Relaxed surfaces of PdPtSc7Bi7Sr16O48 (P1)

Miller indices refer to the conventional cell with roughly a = 11.5 Å, b = 11.6 Å, c = 8.2 Å, alpha = 89.9°, beta = 90.0°, gamma = 90.1°. A slab's termination, or an adsorbate's site, needn't be the most stable one. Unless it was free, the lattice is the bulk crystal's, which may come from another functional.

A (111) slab (14 Bi, 96 O, 2 Pd, 2 Pt, 14 Sc and 32 Sr atoms), relaxed in r2SCAN with the first 64 atoms held:
160
Lattice="14.1203 0 0 4.6871 13.3536 0 0 0 26.7844" pbc="T T F"
O 3.519 5.073 11.532
O 12.894 11.695 11.626
Sr 15.166 13.141 11.82
Sc 7.04 0.016 11.945
Bi 14.084 0.044 11.948
Sr 8.249 3.192 11.858
Bi 4.682 3.391 11.937
Sc 11.739 3.381 11.931
O 10.18 4.829 11.911
Sr 5.798 6.587 11.851
Bi 9.368 6.734 11.945
O 8.574 8.643 11.92
Sr 17.472 9.946 11.858
Pt 14.038 10.052 11.936
Sr 3.523 0.193 12.042
O 13.282 1.978 11.966
Sr 15.228 3.579 12.017
Sc 16.41 6.766 11.951
Sc 6.999 10.063 11.955
O 5.445 11.46 11.991
Sr 12.999 6.982 12.077
Sr 10.602 10.213 12.084
O 15.223 8.426 12.288
O 5.828 1.708 12.362
O 3.171 2.623 13.15
O 12.923 4.62 13.147
O 8.554 0.835 13.15
O 3.844 7.444 13.182
O 12.655 9.306 13.212
O 8.176 11.301 13.164
O 17.243 12.804 13.235
O 7.784 6.157 13.302
O 10.574 7.205 13.549
O 14.955 10.965 13.483
O 1.157 0.515 13.605
O 15.583 5.736 13.561
O 10.872 12.392 13.573
O 10.868 2.592 13.687
O 5.482 4.38 13.692
O 6.235 9.151 13.693
O 8.171 3.481 14.353
O 17.65 10.096 14.4
Sr 5.793 11.581 14.709
Sr 12.913 1.573 14.76
Sc 2.31 1.729 14.838
Bi 9.36 1.733 14.845
O 14.898 3.148 14.823
Sr 10.518 4.969 14.763
Bi 14.071 5.072 14.842
Bi 4.665 8.401 14.832
Sc 11.708 8.41 14.843
Sr 15.168 8.605 14.808
O 10.176 9.832 14.802
Bi 9.349 11.747 14.842
Sc 16.409 11.733 14.804
Sr 12.943 11.813 14.847
O 3.847 0.321 14.855
Sr 5.822 1.934 14.892
Pd 7.018 5.081 14.877
O 13.229 6.979 14.878
Sr 8.262 8.153 14.895
Sr 3.499 5.239 14.963
O 10.512 0.032 15.238
O 5.848 6.658 15.38
O 10.895 2.657 7.926
O 15.572 5.984 7.934
O 6.181 9.33 7.945
O 14.931 10.518 8.016
O 10.942 12.501 7.965
O 0.705 0.693 8.101
O 5.53 3.83 8.129
O 10.227 7.496 8.067
O 12.898 6.811 8.618
O 3.572 0.088 8.666
Sr 5.713 1.589 8.854
Sr 15.086 8.346 8.912
Sr 3.509 4.922 8.979
Sr 10.499 5.201 8.996
O 5.531 6.535 9.046
Sc 16.163 11.515 9.031
Sr 5.688 11.829 8.984
O 14.917 13.218 9.044
Sc 2.108 1.519 9.056
Sr 12.922 1.734 9.088
Bi 9.501 1.803 9.078
O 8.464 3.634 9.076
Sc 6.803 4.857 9.066
Bi 14.154 5.155 9.088
Bi 4.78 8.475 9.09
Sr 8.24 8.496 9.132
O 3.694 10.263 9.081
Sr 12.961 11.463 9.072
Bi 9.443 11.799 9.095
Pd 11.584 8.265 9.17
O 15.269 3.385 9.3
O 10.45 9.919 9.518
O 12.571 4.173 10.023
O 7.82 10.893 10.046
O 7.845 1.047 10.144
O 3.138 7.685 10.135
O 8.232 6.268 10.241
O 3.824 2.477 10.254
O 13.213 9.137 10.278
O 17.599 12.872 10.277
O 11.031 7.237 10.732
O 1.53 0.707 10.776
O 10.491 2.17 10.835
O 14.891 5.914 10.825
O 5.765 8.867 10.836
O 15.454 10.857 10.767
O 10.178 12.583 10.824
O 6.249 4.27 10.907
O 7.803 0.82 15.857
O 3.553 2.945 15.943
O 8.62 5.885 15.879
O 3.082 7.57 15.887
O 17.937 12.549 15.932
O 12.512 4.3 15.952
O 12.934 9.595 15.975
O 7.784 11.018 15.981
O 10.194 2.624 16.534
O 6.308 3.982 16.504
O 15.257 5.524 16.528
O 10.703 7.521 16.508
O 5.472 9.282 16.536
O 15.566 10.714 16.576
O 10.478 12.201 16.572
O 1.436 0.911 16.743
O 12.89 1.746 17.502
O 8.075 8.288 17.452
Pt 9.185 6.592 17.622
Sc 7.225 0.219 17.684
O 5.587 1.519 17.664
Bi 4.522 3.312 17.69
Sr 15.138 3.336 17.713
Sc 11.862 3.608 17.695
O 3.885 5.276 17.707
Sc 2.483 6.926 17.703
O 14.97 8.168 17.728
Sr 10.424 9.876 17.665
Bi 13.924 9.978 17.705
Sc 7.191 10.189 17.695
Bi 18.651 13.296 17.687
Sr 10.498 0.205 17.802
Sr 12.826 6.684 17.76
O 13.241 11.929 17.756
Sr 8.257 13.248 17.8
Sr 8.335 3.528 17.938
Sr 5.84 6.92 17.894
Sr 3.561 10.145 17.893
O 10.417 5.082 17.956
O 5.773 11.688 18.072
O 8.473 1.267 18.644
O 13.232 4.467 18.661
O 3.753 7.929 18.681
O 8.574 11.012 18.673
O 3.112 2.471 18.835
O 7.878 5.83 18.791
O 12.498 9.111 18.821
O 17.201 12.492 18.826
